Relaxed surfaces of ZnInGeAs3 (Cm)

Miller indices refer to the conventional cell with roughly a = 13.8 Å, b = 4.2 Å, c = 5.9 Å, beta = 115.2°. A slab's termination, or an adsorbate's site, needn't be the most stable one. Unless it was free, the lattice is the bulk crystal's, which may come from another functional.

A (100) slab (9 As, 3 Ge, 3 In and 3 Zn atoms), relaxed in r2SCAN+rVV10 with the first 6 atoms held:
18
Lattice="4.0819 0 0 0 5.804 0 0 0 30.645" pbc="T T F"
Zn 2.041 2.909 13.287
As 0 4.201 13.367
As 2.041 1.316 15.177
Ge 0 5.672 15.269
In 2.041 2.831 17.35
As 0 4.458 17.358
As 2.041 1.486 7.058
Zn 0 0.336 7.625
Ge 2.041 2.72 9.091
As 0 4.187 9.065
As 2.041 1.559 11.249
In 0 5.725 11.219
Zn 0 0.025 19.369
As 2.041 1.314 19.51
As 0 4.158 21.237
Ge 2.041 2.766 21.442
In 0 0.27 22.967
As 2.041 1.715 23.666

A (010) slab (15 As, 5 Ge, 5 In and 5 Zn atoms), relaxed in r2SCAN+rVV10:
30
Lattice="5.804 0 0 0.0244 12.234 0 0 0 22.5038" pbc="T T F"
As 4.399 10.136 6.845
As 4.208 6.273 6.904
As 4.052 1.9 7.054
In 5.421 4.048 7.593
Ge 5.399 8.162 7.647
Zn 5.454 12.205 7.622
Zn 3.058 6.126 9.13
In 2.977 10.179 9.104
As 1.421 0.059 9.201
Ge 2.909 1.964 9.184
As 1.685 4.077 9.171
As 1.42 8.009 9.249
As 4.311 1.893 11.252
In 0.057 4.082 11.252
As 4.29 6.204 11.252
Ge 5.775 8.111 11.252
As 4.522 10.179 11.252
Zn 0.143 12.199 11.252
As 1.421 0.059 13.303
Ge 2.909 1.964 13.32
As 1.685 4.077 13.333
As 1.42 8.009 13.255
Zn 3.058 6.126 13.374
In 2.977 10.179 13.399
In 5.421 4.048 14.911
Ge 5.399 8.162 14.857
Zn 5.454 12.205 14.882
As 4.052 1.9 15.45
As 4.208 6.273 15.6
As 4.399 10.136 15.659

A (20-1) slab (18 As, 6 Ge, 6 In and 6 Zn atoms), relaxed in r2SCAN+rVV10 with the first 12 atoms held:
36
Lattice="7.0764 0 0 -2.3546 7.8169 0 0 0 28.5943" pbc="T T F"
As 2.331 0.702 12.41
As 1.154 4.611 12.41
Zn 0 0 12.762
Zn -1.177 3.909 12.762
As 5.887 1.773 13.894
As 4.71 5.682 13.894
Ge 3.637 1.096 14.404
Ge 2.46 5.004 14.404
As 2.532 2.894 15.751
As 1.354 6.803 15.751
In 0.03 2.14 16.185
In -1.148 6.049 16.185
As 5.062 0.69 7.046
As 3.394 6.06 7.083
Zn 2.816 0.763 7.945
Zn 1.514 4.815 7.973
As 1.262 2.495 8.58
As -0.137 6.385 8.678
Ge 6.038 1.679 9.07
Ge 4.659 5.794 9.159
As 4.93 3.586 10.409
As 3.723 7.55 10.614
In 2.438 2.856 10.927
In 1.207 6.768 10.925
As 5.877 3.902 17.666
As 4.691 7.808 17.696
Zn 3.563 3.221 17.947
Zn 2.327 7.091 17.979
As 3.464 1.099 19.065
As 2.274 4.899 19.068
Ge 1.268 0.381 19.733
Ge 0.03 4.283 19.715
In 5.183 0.892 20.993
In 3.618 6.016 20.972
As 0.326 2.273 21.174
As -0.84 6.11 21.179

A (51-2) slab (18 As, 6 Ge, 6 In and 6 Zn atoms), relaxed in r2SCAN+rVV10 with the first 12 atoms held:
36
Lattice="7.0764 0 0 -0.0356 10.0166 0 0 0 24.7819" pbc="T T F"
Ge 2.227 6.763 11.339
As -0.024 7.608 11.259
Zn 0 0.003 11.412
In 4.657 3.391 11.359
As 2.154 4.261 11.383
As 4.745 0.786 11.478
As 1.189 0.922 13.304
Ge 3.439 0.078 13.384
In 5.834 6.723 13.403
As 3.332 7.592 13.428
Zn 1.177 3.334 13.456
As 5.922 4.117 13.523
As 4.626 0.827 6.985
As 2.117 3.93 7.115
As 6.724 7.727 7.071
Zn 4.358 3.121 7.732
In 1.846 6.466 7.683
Ge 6.648 9.987 7.763
Ge 1.061 3.476 9.236
As 5.859 4.3 9.188
In 3.526 0.03 9.269
Zn 5.927 6.738 9.273
As 1.05 0.993 9.405
As 3.55 7.432 9.408
As 2.39 4.314 15.293
As 4.577 0.877 15.446
Ge 4.596 3.361 15.404
In 0.064 0.123 15.589
Zn 2.415 6.709 15.608
As 0.054 7.493 15.598
Ge 5.408 6.554 16.952
In 0.91 3.16 17.078
Zn 3.084 9.881 17.127
As 5.545 4.18 17.543
As 3.438 7.53 17.707
As 1.032 0.753 17.958

A (112) slab (15 As, 5 Ge, 5 In and 5 Zn atoms), relaxed in r2SCAN+rVV10 with the first 6 atoms held:
30
Lattice="7.0664 0 0 0.0157 10.0167 0 0 0 22.7673" pbc="T T F"
As 4.626 4.221 11.265
Ge 4.709 6.723 11.313
In 0 0.012 11.374
As 2.469 0.889 11.37
Zn 2.339 3.301 11.443
As 7.013 7.423 11.502
As 2.416 0.535 7.048
As 0.045 7.631 7.017
As 5.012 4.119 7.106
In 2.702 3.023 7.723
Zn 5.098 6.478 7.744
Ge 0.3 9.868 7.761
As 5.758 0.936 9.238
Ge 5.891 3.427 9.235
In 1.16 6.747 9.264
As 3.646 7.572 9.312
Zn 3.452 9.994 9.314
As 1.126 4.127 9.467
As 3.417 7.535 13.305
As 1.241 4.319 13.429
Ge 3.546 10.011 13.353
As 5.828 0.743 13.54
In 5.861 3.339 13.476
Zn 1.047 6.794 13.678
Ge 2.639 3.095 14.869
In 5.082 6.584 15.128
Zn 0.323 9.658 15.051
As 2.489 0.746 15.449
As 4.634 4.034 15.756
As 0.29 7.438 15.909

A (11-1) slab (15 As, 5 Ge, 5 In and 5 Zn atoms), relaxed in r2SCAN+rVV10 with the first 10 atoms held:
30
Lattice="7.0664 0 0 -3.5139 6.1423 0 0 0 28.622" pbc="T T F"
In 4.731 0.055 11.386
Zn 1.183 2.033 11.435
As 1.313 2.094 13.848
As -2.417 4.247 13.856
As 1.149 6.056 13.991
Ge 2.358 0.099 14.692
In -1.156 2.085 14.725
Zn 2.362 4.064 14.774
As 2.276 0.135 17.194
As 2.492 4.125 17.187
As 4.927 2.066 6.852
As 1.76 3.993 6.98
Zn 6.041 0.066 7.545
In -0.667 3.943 7.994
As 1.383 0.155 8.189
Ge 2.931 2.247 8.189
As 0.305 0.038 10.446
As 3.478 2.266 10.647
As 0.001 3.97 10.589
Ge -2.232 4.168 11.396
As 5.863 1.934 17.35
Ge 3.542 2.116 17.981
In 0.021 4.123 18.104
Zn 3.556 6.078 18.156
As 3.502 2.197 20.46
As -3.304 6 20.624
As -0.161 3.983 20.787
Zn 1.155 2.005 20.933
In 1.24 6.12 20.96
Ge 4.626 4 21.835
